Relaxed structures: Pmmn RuB2(100) on Fd-3m C(111)

4 cells of RuB2(100) on 13 of C(111), with [012] along [3-41]; the film is strained by −2.3% and −2.7% in the plane and +2.2% along its normal. The learned potential PET-MAD placed the film on the substrate, for up to three pairs of terminations. DFT then relaxed up to 6 Å on each side of the interface, with the rest of the substrate held and the rest of the film rigid, and the same atoms of each slab alone.

The interface (64 B, 182 C, 13 H and 32 Ru atoms), relaxed in r2SCAN+rVV10:
291
Lattice="-2.5165 8.7173 0 -6.2911 -6.5379 0 0 0 40.32" pbc="T T F"
H -6.29 -3.632 7.242
H -3.773 -3.632 7.242
H -7.548 -1.453 7.242
H -5.031 -1.453 7.242
H -2.515 -1.453 7.242
H -6.29 0.726 7.242
H -3.773 0.726 7.242
H -1.257 0.726 7.242
H -7.548 2.905 7.242
H -5.031 2.905 7.242
H -2.515 2.905 7.242
H -3.773 5.085 7.242
H -2.515 7.264 7.242
C -6.291 -3.633 8.343
C -3.774 -3.633 8.343
C -7.549 -1.453 8.343
C -5.032 -1.453 8.343
C -2.516 -1.453 8.343
C -6.291 0.726 8.343
C -3.774 0.726 8.343
C -1.258 0.726 8.343
C -7.549 2.905 8.343
C -5.032 2.905 8.343
C -2.516 2.905 8.343
C -3.774 5.085 8.343
C -2.516 7.264 8.343
C -6.291 -5.086 8.827
C -5.032 -2.906 8.827
C -6.291 -0.727 8.827
C -3.774 -0.727 8.827
C -1.258 -0.727 8.827
C -7.549 1.452 8.827
C -5.032 1.452 8.827
C -2.516 1.452 8.827
C -6.29 3.632 8.827
C -3.774 3.632 8.827
C -1.258 3.632 8.827
C -5.032 5.811 8.827
C -2.516 5.811 8.827
C -6.291 -5.085 10.369
C -5.033 -2.906 10.369
C -6.291 -0.727 10.369
C -3.775 -0.727 10.369
C -1.258 -0.727 10.369
C -7.549 1.453 10.369
C -5.033 1.453 10.369
C -2.516 1.453 10.369
C -6.291 3.632 10.369
C -3.775 3.632 10.369
C -1.258 3.632 10.369
C -5.033 5.811 10.369
C -2.516 5.811 10.369
C -5.033 -4.359 10.881
C -6.291 -2.18 10.881
C -3.774 -2.18 10.881
C -7.549 0 10.881
C -5.033 0 10.881
C -2.516 0 10.881
C 0 -0.001 10.881
C -6.291 2.179 10.881
C -3.774 2.179 10.881
C -1.258 2.179 10.881
C -5.033 4.358 10.881
C -2.516 4.358 10.881
C -3.774 6.538 10.881
C -5.033 -4.359 12.419
C -6.291 -2.179 12.419
C -3.775 -2.179 12.419
C -7.549 0 12.419
C -5.033 0 12.419
C -2.517 0 12.419
C 0 0 12.419
C -6.291 2.179 12.419
C -3.775 2.179 12.419
C -1.258 2.179 12.419
C -5.033 4.359 12.419
C -2.517 4.359 12.419
C -3.775 6.538 12.419
C -6.291 -3.632 12.932
C -3.775 -3.632 12.932
C -7.549 -1.453 12.932
C -5.033 -1.453 12.932
C -2.517 -1.453 12.932
C -6.291 0.726 12.932
C -3.775 0.726 12.932
C -1.258 0.726 12.932
C -7.549 2.906 12.932
C -5.033 2.906 12.932
C -2.517 2.906 12.932
C -3.775 5.085 12.932
C -2.517 7.264 12.932
C -6.291 -3.632 14.473
C -3.775 -3.632 14.473
C -7.549 -1.453 14.473
C -5.033 -1.453 14.473
C -2.517 -1.453 14.473
C -6.291 0.726 14.473
C -3.775 0.726 14.473
C -1.258 0.726 14.473
C -7.549 2.906 14.473
C -5.033 2.906 14.473
C -2.517 2.906 14.473
C -3.775 5.085 14.473
C -2.517 7.264 14.473
C -6.291 -5.085 14.987
C -5.033 -2.906 14.987
C -6.291 -0.726 14.987
C -3.775 -0.726 14.987
C -1.258 -0.726 14.987
C -7.549 1.453 14.987
C -5.033 1.453 14.987
C -2.517 1.453 14.987
C -6.291 3.632 14.987
C -3.775 3.632 14.987
C -1.258 3.632 14.987
C -5.033 5.812 14.987
C -2.517 5.812 14.987
C -6.291 -5.085 16.528
C -5.033 -2.906 16.528
C -6.291 -0.726 16.528
C -3.775 -0.726 16.528
C -1.258 -0.726 16.528
C -7.549 1.453 16.528
C -5.033 1.453 16.528
C -2.517 1.453 16.528
C -6.291 3.632 16.528
C -3.775 3.632 16.528
C -1.258 3.632 16.528
C -5.033 5.812 16.528
C -2.517 5.812 16.528
C -5.033 -4.359 17.042
C -6.291 -2.179 17.042
C -3.775 -2.179 17.042
C -7.549 0 17.042
C -5.033 0 17.042
C -2.517 0 17.042
C 0 0 17.042
C -6.291 2.179 17.042
C -3.775 2.179 17.042
C -1.258 2.179 17.042
C -5.033 4.359 17.042
C -2.517 4.359 17.042
C -3.775 6.538 17.042
C -6.289 -6.53 18.6
C -5.033 -4.357 18.605
C -6.293 -2.183 18.586
C -3.769 -2.173 18.573
C -7.547 -0.004 18.574
C -5.03 -0.001 18.572
C -2.512 0 18.59
C -6.291 2.18 18.598
C -3.78 2.17 18.599
C -1.255 2.178 18.597
C -5.038 4.353 18.591
C -2.518 4.353 18.572
C -3.772 6.542 18.572
C -6.291 -3.629 19.131
C -3.771 -3.62 19.089
C -7.561 -1.46 19.066
C -5.036 -1.452 19.057
C -2.505 -1.443 19.097
C -6.283 0.721 19.085
C -3.769 0.713 19.109
C -1.26 0.729 19.113
C -7.547 2.913 19.128
C -5.043 2.893 19.131
C -2.521 2.895 19.091
C -3.772 5.087 19.054
C -2.512 7.264 19.064
C -3.758 -3.59 20.617
C -5.043 -1.461 20.576
C -6.285 0.69 20.611
C -2.539 2.902 20.623
C -3.768 5.093 20.626
C -2.49 7.259 20.634
C -7.575 -1.471 20.664
C -2.491 -1.446 20.665
C -3.777 0.686 20.697
C -1.25 0.724 20.681
C -7.532 2.916 20.736
C -5.046 2.898 20.73
C -6.292 -3.614 20.767
C -2.508 5.809 20.939
C -4.998 -2.853 21.135
C -6.318 -0.77 21.102
C -3.787 -0.788 21.119
C -7.498 1.412 21.133
C -3.782 3.641 21.106
C -4.99 5.849 21.131
C -6.302 -5.079 21.213
C -1.209 -0.735 21.192
C -5.036 1.363 21.221
C -2.55 1.465 21.185
C -1.323 3.63 21.205
C -6.288 3.717 21.223
B -6.284 -0.808 22.726
B -5.038 5.828 22.746
B -0.755 -0.667 22.782
B -5.127 0.675 22.778
B -1.772 3.542 22.786
B -6.128 4.314 22.776
B -3.22 2.024 22.917
B -5.676 -5.897 23.106
Ru -4.454 -1.851 23.071
Ru -7.37 0.972 23.202
Ru -1.236 1.413 23.197
Ru -3.889 3.964 23.153
B -2.789 -1.665 24.231
B -4.613 -3.537 24.299
B -7.422 -0.778 24.286
Ru -3.27 6.441 24.345
Ru -6.662 -2.777 24.422
B -1.564 -0.289 24.367
Ru -3.59 0.468 24.386
B -5.645 1.174 24.422
B -4.314 2.467 24.425
B -2.365 4.451 24.36
B -5.903 -4.789 24.489
Ru -6.419 3.177 24.49
B -6.417 -1.203 25.847
B -5.151 0.114 25.841
B -4.827 6.109 25.827
B -2.984 8.033 25.838
Ru -4.33 -1.947 25.875
Ru -7.182 0.776 25.947
Ru -1.188 1.324 25.935
B -3.269 2.06 25.879
B -7.998 2.818 25.915
B -1.993 3.397 25.853
Ru -4.008 4.057 25.941
B -6.09 4.796 25.852
B -4.64 -3.512 27.325
B -2.772 -1.578 27.318
B -7.474 -0.796 27.337
B -1.505 -0.258 27.342
B -5.594 1.15 27.337
B -4.327 2.47 27.344
B -2.448 4.424 27.338
Ru -3.268 6.475 27.336
B -5.911 -4.827 27.359
Ru -6.724 -2.782 27.355
Ru -3.58 0.475 27.353
Ru -6.412 3.214 27.362
Ru -4.325 -1.946 28.802
B -6.408 -1.206 28.812
B -5.146 0.107 28.811
Ru -7.156 0.779 28.802
Ru -1.179 1.323 28.802
B -3.262 2.063 28.812
B -7.977 2.831 28.811
B -2.001 3.376 28.811
Ru -4.01 4.048 28.802
B -6.093 4.787 28.812
B -4.832 6.1 28.811
B -2.947 8.056 28.812
Ru -6.727 -2.784 30.227
Ru -3.581 0.485 30.227
Ru -6.412 3.209 30.227
Ru -3.267 6.478 30.227
B -5.907 -4.833 30.273
B -4.645 -3.523 30.273
B -2.761 -1.564 30.273
B -7.476 -0.799 30.273
B -1.5 -0.254 30.273
B -5.592 1.16 30.273
B -4.33 2.47 30.273
B -2.447 4.429 30.273
Ru -4.312 -1.959 31.784
B -6.385 -1.207 31.75
B -5.146 0.083 31.75
Ru -7.143 0.765 31.784
Ru -1.166 1.31 31.784
B -3.239 2.062 31.75
B -7.977 2.807 31.75
B -2 3.352 31.75
Ru -3.997 4.034 31.784
B -6.07 4.787 31.75
B -4.831 6.076 31.75
B -2.925 8.055 31.75
Ru -6.739 -2.774 33.015
Ru -3.594 0.495 33.015
Ru -6.425 3.219 33.015
Ru -3.279 6.488 33.015
B -5.878 -4.783 33.108
B -4.696 -3.557 33.107
B -2.733 -1.514 33.108
B -7.527 -0.833 33.107
B -1.551 -0.288 33.107
B -5.564 1.21 33.108
B -4.382 2.436 33.107
B -2.418 4.479 33.108

The strained slab of Pmmn RuB2(100) alone (64 B and 32 Ru atoms), relaxed in r2SCAN+rVV10:
96
Lattice="-2.5165 8.7173 0 -6.2911 -6.5379 0 0 0 24" pbc="T T F"
B -6.392 -1.15 6.941
B -5.204 0.088 6.942
B -3.246 2.119 6.941
B -8.035 2.812 6.942
B -2.059 3.357 6.942
B -6.077 4.844 6.941
B -4.889 6.081 6.942
B -2.932 8.113 6.941
Ru -4.349 -1.925 7.101
Ru -7.18 0.799 7.101
Ru -1.204 1.344 7.101
Ru -4.035 4.068 7.101
B -5.918 -4.804 8.329
B -4.676 -3.513 8.332
Ru -6.736 -2.774 8.251
B -2.772 -1.535 8.329
B -7.507 -0.789 8.332
B -1.53 -0.244 8.332
Ru -3.591 0.494 8.251
B -5.604 1.189 8.329
B -4.361 2.48 8.332
Ru -6.422 3.219 8.251
B -2.458 4.458 8.329
Ru -3.276 6.488 8.251
B -6.417 -1.204 9.788
B -5.147 0.118 9.789
B -3.271 2.065 9.788
B -7.978 2.842 9.789
B -2.002 3.387 9.789
B -6.102 4.789 9.788
B -4.833 6.111 9.789
B -2.957 8.058 9.788
Ru -4.335 -1.935 9.856
Ru -7.166 0.789 9.856
Ru -1.189 1.334 9.856
Ru -4.02 4.058 9.856
B -5.909 -4.836 11.263
B -4.641 -3.516 11.264
Ru -6.724 -2.781 11.259
B -2.764 -1.567 11.263
B -7.473 -0.792 11.264
B -1.496 -0.247 11.264
Ru -3.578 0.488 11.259
B -5.595 1.157 11.263
B -4.327 2.477 11.264
Ru -6.409 3.212 11.259
B -2.449 4.426 11.263
Ru -3.264 6.481 11.259
Ru -4.321 -1.943 12.72
B -6.404 -1.203 12.729
B -5.143 0.11 12.728
Ru -7.152 0.781 12.72
Ru -1.175 1.326 12.72
B -3.258 2.066 12.729
B -7.974 2.834 12.728
B -1.997 3.379 12.728
Ru -4.006 4.05 12.72
B -6.089 4.79 12.729
B -4.828 6.103 12.728
B -2.943 8.059 12.729
Ru -6.723 -2.782 14.145
Ru -3.577 0.487 14.145
Ru -6.408 3.212 14.145
Ru -3.263 6.48 14.145
B -5.903 -4.83 14.19
B -4.641 -3.521 14.191
B -2.757 -1.562 14.19
B -7.472 -0.796 14.191
B -1.496 -0.252 14.191
B -5.588 1.163 14.19
B -4.327 2.473 14.191
B -2.443 4.432 14.19
Ru -4.308 -1.957 15.702
B -6.381 -1.204 15.668
B -5.142 0.085 15.668
Ru -7.139 0.767 15.702
Ru -1.163 1.312 15.702
B -3.235 2.065 15.668
B -7.973 2.81 15.668
B -1.997 3.354 15.668
Ru -3.994 4.036 15.702
B -6.066 4.789 15.668
B -4.828 6.079 15.668
B -2.921 8.058 15.668
Ru -6.735 -2.772 16.933
Ru -3.59 0.497 16.933
Ru -6.421 3.221 16.933
Ru -3.275 6.49 16.933
B -5.874 -4.78 17.025
B -4.693 -3.555 17.024
B -2.729 -1.512 17.025
B -7.524 -0.831 17.024
B -1.547 -0.286 17.024
B -5.56 1.213 17.025
B -4.378 2.438 17.024
B -2.414 4.482 17.025
